Relaxed structures: Pm-3m TiIr3(100) on Fm-3m TaN(100)

5 cells of TiIr3(100) on 8 of TaN(100), with [02-1] along [001]; the film is strained by +2.2% and +2.2% in the plane and −1.8% along its normal. The learned potential PET-MAD placed the film on the substrate, for up to three pairs of terminations. DFT then relaxed up to 6 Å on each side of the interface, with the rest of the substrate held and the rest of the film rigid, and the same atoms of each slab alone.

The interface (45 Ir, 48 N, 48 Ta and 15 Ti atoms), relaxed in r2SCAN+rVV10:
156
Lattice="6.2063 6.2063 0 -6.2063 6.2063 0 0 0 38.4" pbc="T T F"
N -0.277 3.003 7.573
N 2.826 3.003 7.573
N -3.381 6.106 7.573
N -0.277 6.106 7.573
N 2.826 6.106 7.573
N 5.929 6.106 7.573
N -0.277 9.209 7.573
N 2.826 9.209 7.573
Ta 1.272 1.448 7.935
Ta -1.831 4.551 7.935
Ta 1.272 4.551 7.935
Ta 4.376 4.551 7.935
Ta -1.831 7.654 7.935
Ta 1.272 7.654 7.935
Ta 4.376 7.654 7.935
Ta 1.272 10.757 7.935
Ta -0.238 3.025 9.86
Ta 2.865 3.025 9.86
Ta -3.341 6.128 9.86
Ta -0.238 6.128 9.86
Ta 2.865 6.128 9.86
Ta 5.969 6.128 9.86
Ta -0.238 9.231 9.86
Ta 2.865 9.231 9.86
N 1.314 1.476 10.111
N -1.789 4.58 10.111
N 1.314 4.58 10.111
N 4.418 4.579 10.111
N -1.789 7.683 10.111
N 1.314 7.683 10.111
N 4.418 7.683 10.111
N 1.314 10.786 10.111
N -0.301 3.011 12.115
N 2.802 3.011 12.115
N -3.404 6.114 12.115
N -0.301 6.114 12.115
N 2.802 6.114 12.115
N 5.905 6.114 12.115
N -0.301 9.217 12.115
N 2.802 9.217 12.115
Ta 1.259 1.462 12.326
Ta -1.844 4.565 12.326
Ta 1.259 4.565 12.326
Ta 4.362 4.565 12.326
Ta -1.844 7.668 12.326
Ta 1.259 7.668 12.326
Ta 4.362 7.668 12.326
Ta 1.259 10.771 12.326
Ta 2.812 3.224 14.331
Ta -0.513 6.106 14.332
Ta -0.275 2.818 14.42
N -1.851 4.328 14.409
N 1.034 4.589 14.424
Ta 5.89 6.326 14.354
N 1.257 7.427 14.388
N -4.716 7.658 14.387
N 4.127 7.707 14.393
N -1.849 7.901 14.413
Ta -0.079 9.217 14.395
Ta 2.601 9.236 14.375
N -1.611 10.765 14.402
N 1.238 11.018 14.409
Ta 2.82 5.954 14.513
Ta -3.219 6.121 14.497
Ta 1.214 1.474 16.506
Ta 1.356 4.586 16.53
Ta 4.256 4.625 16.517
Ta -1.918 4.654 16.521
Ta -1.892 7.575 16.52
Ta 4.36 7.605 16.513
Ta 1.265 7.716 16.507
Ta 1.326 10.744 16.52
N -0.328 3.038 16.607
N 2.82 2.992 16.624
N -0.286 6.107 16.612
N 5.927 6.101 16.646
N -0.318 9.239 16.592
N 2.832 9.195 16.671
N -3.459 6.154 16.791
N 2.764 6.167 16.802
N 1.262 1.566 18.617
N -1.896 4.509 18.625
N 4.306 4.524 18.625
N 1.177 4.609 18.623
N -1.781 7.645 18.625
N 4.404 7.648 18.619
N 1.254 7.739 18.619
N 1.155 10.803 18.619
Ta -0.319 3.011 19.084
Ta -0.306 9.225 19.088
Ta 2.813 3.025 19.183
Ta -0.335 6.101 19.183
Ta 5.892 6.141 19.172
Ta 2.774 9.234 19.17
Ta -3.429 6.137 19.302
Ta 2.771 6.135 19.308
Ir 2.157 4.307 21.34
Ir 4.575 5.551 21.34
Ir 0.917 6.72 21.349
Ir -4.009 4.258 21.361
Ir -1.588 5.59 21.374
Ir -5.34 6.681 21.366
Ir -2.916 8.011 21.376
Ir 3.326 7.963 21.351
Ir -0.366 3.039 21.466
Ir -0.368 9.241 21.47
Ir -0.998 1.139 23.176
Ir 0.278 4.926 23.181
Ir -3.467 6.129 23.233
Ir 1.528 8.604 23.178
Ir -2.259 9.878 23.181
Ti 1.546 2.394 23.253
Ti -2.279 3.675 23.255
Ti 2.741 6.131 23.342
Ti -1.004 7.325 23.257
Ti 0.277 11.151 23.256
Ir -0.364 3.032 25.096
Ir -4.087 4.268 25.111
Ir 2.116 4.272 25.115
Ir -1.599 5.516 25.111
Ir 4.604 5.513 25.113
Ir -5.332 6.755 25.109
Ir 0.877 6.761 25.114
Ir -2.847 8.002 25.109
Ir 3.364 7.998 25.112
Ir -0.364 9.239 25.096
Ti 1.495 2.414 26.941
Ti -2.229 3.655 26.941
Ti 2.736 6.137 26.941
Ti -0.988 7.379 26.941
Ti 0.254 11.103 26.941
Ir -0.983 1.17 27.008
Ir 0.258 4.894 27.008
Ir -3.466 6.135 27.008
Ir 1.499 8.618 27.008
Ir -2.224 9.859 27.008
Ir -0.361 3.032 28.907
Ir -4.084 4.274 28.907
Ir 2.123 4.271 28.906
Ir -1.601 5.512 28.906
Ir 4.604 5.515 28.907
Ir -5.325 6.753 28.906
Ir 0.881 6.756 28.907
Ir -2.843 7.997 28.907
Ir 3.364 7.994 28.906
Ir -0.36 9.236 28.906
Ti 1.498 2.415 30.649
Ti -2.226 3.656 30.649
Ti 2.739 6.139 30.649
Ti -0.985 7.38 30.649
Ti 0.256 11.104 30.649
Ir -0.976 1.166 30.752
Ir 0.265 4.889 30.752
Ir -3.459 6.131 30.752
Ir 1.506 8.613 30.752
Ir -2.217 9.854 30.752

The strained slab of Pm-3m TiIr3(100) alone (45 Ir and 15 Ti atoms), relaxed in r2SCAN+rVV10:
60
Lattice="6.2063 6.2063 0 -6.2063 6.2063 0 0 0 22.4" pbc="T T F"
Ir -0.27 3.008 6.559
Ir -3.994 4.249 6.559
Ir 2.213 4.248 6.559
Ir -1.511 5.49 6.559
Ir 4.695 5.491 6.559
Ir -5.234 6.73 6.559
Ir 0.971 6.732 6.559
Ir -2.753 7.973 6.559
Ir 3.454 7.972 6.559
Ir -0.269 9.213 6.559
Ir -0.89 1.146 8.314
Ti 1.592 2.388 8.299
Ti -2.132 3.629 8.299
Ir 0.352 4.87 8.314
Ir -3.372 6.111 8.314
Ti 2.833 6.111 8.3
Ti -0.891 7.353 8.299
Ir 1.593 8.593 8.314
Ir -2.131 9.835 8.314
Ti 0.35 11.076 8.299
Ir -0.271 3.008 10.239
Ir -3.994 4.249 10.239
Ir 2.213 4.249 10.239
Ir -1.511 5.49 10.239
Ir 4.694 5.49 10.239
Ir -5.235 6.731 10.239
Ir 0.971 6.732 10.239
Ir -2.753 7.973 10.239
Ir 3.454 7.972 10.239
Ir -0.27 9.214 10.239
Ti 1.588 2.388 12.04
Ti -2.135 3.63 12.04
Ti 2.83 6.112 12.04
Ti -0.894 7.353 12.04
Ti 0.347 11.077 12.04
Ir -0.89 1.145 12.107
Ir 0.352 4.869 12.107
Ir -3.372 6.11 12.107
Ir 1.593 8.593 12.107
Ir -2.131 9.834 12.107
Ir -0.267 3.007 14.007
Ir -3.991 4.248 14.007
Ir 2.216 4.245 14.006
Ir -1.508 5.486 14.006
Ir 4.698 5.49 14.007
Ir -5.231 6.728 14.006
Ir 0.974 6.731 14.007
Ir -2.75 7.972 14.007
Ir 3.457 7.969 14.006
Ir -0.267 9.21 14.006
Ti 1.591 2.39 15.749
Ti -2.133 3.631 15.749
Ti 2.832 6.113 15.749
Ti -0.892 7.355 15.749
Ti 0.35 11.079 15.749
Ir -0.883 1.14 15.852
Ir 0.358 4.864 15.852
Ir -3.365 6.105 15.852
Ir 1.6 8.588 15.852
Ir -2.124 9.829 15.852

The interface (45 Ir, 48 N, 48 Ta and 15 Ti atoms), relaxed in r2SCAN+rVV10:
156
Lattice="6.2063 6.2063 0 -6.2063 6.2063 0 0 0 36" pbc="T T F"
N -0.277 3.003 6.546
N 2.826 3.003 6.546
N -3.381 6.106 6.546
N -0.277 6.106 6.546
N 2.826 6.106 6.546
N 5.929 6.106 6.546
N -0.277 9.209 6.546
N 2.826 9.209 6.546
Ta 1.272 1.448 6.907
Ta -1.831 4.551 6.907
Ta 1.272 4.551 6.907
Ta 4.376 4.551 6.907
Ta -1.831 7.654 6.907
Ta 1.272 7.654 6.907
Ta 4.376 7.654 6.907
Ta 1.272 10.757 6.907
Ta -0.238 3.025 8.832
Ta 2.865 3.025 8.832
Ta -3.341 6.128 8.832
Ta -0.238 6.128 8.832
Ta 2.865 6.128 8.832
Ta 5.969 6.128 8.832
Ta -0.238 9.231 8.832
Ta 2.865 9.231 8.832
N 1.314 1.476 9.083
N -1.789 4.58 9.083
N 1.314 4.58 9.083
N 4.418 4.579 9.083
N -1.789 7.683 9.083
N 1.314 7.683 9.083
N 4.418 7.683 9.083
N 1.314 10.786 9.083
N -0.301 3.011 11.087
N 2.802 3.011 11.087
N -3.404 6.114 11.087
N -0.301 6.114 11.087
N 2.802 6.114 11.087
N 5.905 6.114 11.087
N -0.301 9.217 11.087
N 2.802 9.217 11.087
Ta 1.259 1.462 11.298
Ta -1.844 4.565 11.298
Ta 1.259 4.565 11.298
Ta 4.362 4.565 11.298
Ta -1.844 7.668 11.298
Ta 1.259 7.668 11.298
Ta 4.362 7.668 11.298
Ta 1.259 10.771 11.298
Ta 2.729 3.019 13.313
Ta -0.115 3.095 13.324
N 1.336 4.779 13.338
Ta -3.266 6.194 13.283
Ta -0.406 6.159 13.281
Ta 3.019 6.17 13.348
Ta -0.128 9.209 13.312
Ta 2.666 9.293 13.336
N 1.227 11 13.348
Ta 5.75 6.185 13.351
N 4.378 7.935 13.412
N 4.4 4.429 13.505
N -1.842 4.506 13.543
N 1.312 7.543 13.53
N 1.246 1.376 13.558
N -1.811 7.804 13.581
Ta 1.256 4.493 15.431
Ta 1.285 10.644 15.429
N -3.387 6.067 15.487
N -0.239 6.123 15.486
Ta 4.393 7.586 15.487
N -0.328 9.216 15.543
N -0.246 2.949 15.56
N 2.842 3.006 15.554
N 2.752 6.131 15.552
N 5.967 6.054 15.562
N 2.918 9.233 15.556
Ta 4.369 4.596 15.742
Ta 1.327 1.435 15.797
Ta -1.797 4.597 15.795
Ta -1.829 7.63 15.798
Ta 1.261 7.698 15.751
N 1.274 4.583 17.482
N 1.291 10.786 17.479
N 4.399 7.694 17.691
Ta -0.018 0.126 17.826
Ta -0.48 3.299 17.825
Ta 3.045 5.892 17.811
Ta -0.29 6.116 17.825
Ta -3.384 6.151 17.827
Ta 2.58 9.023 17.807
Ta -0.236 9.237 17.847
Ta 2.819 3.059 17.852
N 1.338 7.346 17.944
N -1.488 10.838 17.943
N 1.202 1.814 18.024
N -2.167 4.512 18.015
N -1.819 7.713 18.067
Ir 4.364 7.68 19.783
Ti -1.836 7.707 20.122
Ti 0.732 2.65 20.198
Ir 3.057 4.022 20.171
Ti -2.998 4.072 20.186
Ir -0.544 5.18 20.159
Ir -4.367 6.402 20.152
Ti 1.783 6.551 20.184
Ir 0.687 9.003 20.172
Ti -0.698 11.323 20.191
Ir -0.045 0.868 21.927
Ir -1.219 3.295 21.928
Ir -2.445 5.851 21.948
Ir 3.734 5.904 21.931
Ir 0.007 7.103 21.948
Ir 2.567 8.328 21.927
Ir 1.255 4.603 21.959
Ir -3.694 8.301 21.953
Ir -1.242 9.552 21.95
Ir 1.262 10.813 21.956
Ti 0.64 2.731 23.884
Ti -3.076 3.98 23.886
Ir 3.111 3.991 23.859
Ir -0.593 5.209 23.859
Ir -4.338 6.452 23.86
Ti 1.882 6.471 23.887
Ti -1.843 7.703 23.901
Ir 4.365 7.704 23.882
Ir 0.652 8.956 23.858
Ti -0.61 11.427 23.886
Ir 0.019 0.876 25.722
Ir -1.222 3.359 25.721
Ir 1.26 4.6 25.722
Ir -2.463 5.841 25.722
Ir 3.743 5.841 25.721
Ir 0.019 7.083 25.721
Ir -3.705 8.324 25.721
Ir 2.502 8.323 25.722
Ir -1.222 9.565 25.722
Ir 1.26 10.806 25.721
Ti 0.642 2.741 27.637
Ti -3.081 3.983 27.637
Ir 3.12 3.978 27.642
Ir -0.604 5.219 27.642
Ir -4.328 6.461 27.642
Ti 1.884 6.465 27.637
Ti -1.84 7.706 27.637
Ir 4.361 7.702 27.642
Ir 0.637 8.943 27.642
Ti -0.599 11.43 27.637
Ir 0.02 0.882 29.39
Ir -1.216 3.355 29.389
Ir 1.261 4.606 29.39
Ir -2.463 5.847 29.39
Ir 3.749 5.837 29.389
Ir 0.025 7.079 29.389
Ir -3.699 8.32 29.389
Ir 2.502 8.33 29.39
Ir -1.221 9.571 29.39
Ir 1.266 10.802 29.389

The strained slab of Pm-3m TiIr3(100) alone (45 Ir and 15 Ti atoms), relaxed in r2SCAN+rVV10:
60
Lattice="6.2063 6.2063 0 -6.2063 6.2063 0 0 0 22.4" pbc="T T F"
Ir 3.134 3.988 6.602
Ir -0.59 5.23 6.602
Ir -4.313 6.472 6.602
Ir 4.375 7.712 6.602
Ir 0.651 8.953 6.602
Ti 0.649 2.75 6.697
Ti -3.075 3.992 6.697
Ti 1.89 6.475 6.697
Ti -1.834 7.716 6.697
Ti -0.593 11.44 6.697
Ir 0.03 0.887 8.402
Ir -1.212 3.369 8.402
Ir 1.271 4.61 8.402
Ir -2.453 5.852 8.402
Ir 3.753 5.852 8.402
Ir 0.029 7.093 8.402
Ir -3.695 8.335 8.402
Ir 2.512 8.334 8.402
Ir -1.211 9.575 8.402
Ir 1.271 10.817 8.401
Ir 3.133 3.99 10.327
Ir -0.591 5.231 10.327
Ir -4.315 6.472 10.327
Ir 4.374 7.714 10.327
Ir 0.65 8.955 10.327
Ti 0.65 2.749 10.363
Ti -3.073 3.99 10.363
Ti 1.892 6.473 10.363
Ti -1.832 7.714 10.363
Ti -0.591 11.438 10.363
Ir 0.03 0.887 12.183
Ir -1.211 3.37 12.183
Ir 1.271 4.61 12.183
Ir -2.453 5.852 12.183
Ir 3.754 5.852 12.183
Ir 0.03 7.093 12.183
Ir -3.694 8.335 12.183
Ir 2.512 8.334 12.183
Ir -1.212 9.576 12.183
Ir 1.271 10.817 12.183
Ti 0.653 2.752 14.098
Ti -3.071 3.993 14.098
Ir 3.131 3.989 14.104
Ir -0.593 5.23 14.104
Ir -4.317 6.471 14.104
Ti 1.894 6.476 14.098
Ti -1.829 7.717 14.098
Ir 4.372 7.713 14.104
Ir 0.648 8.954 14.104
Ti -0.588 11.441 14.098
Ir 0.031 0.893 15.852
Ir -1.206 3.366 15.851
Ir 1.272 4.617 15.852
Ir 3.76 5.848 15.851
Ir -2.452 5.858 15.852
Ir 0.036 7.09 15.851
Ir -3.688 8.331 15.851
Ir 2.513 8.341 15.852
Ir -1.211 9.582 15.852
Ir 1.277 10.813 15.851
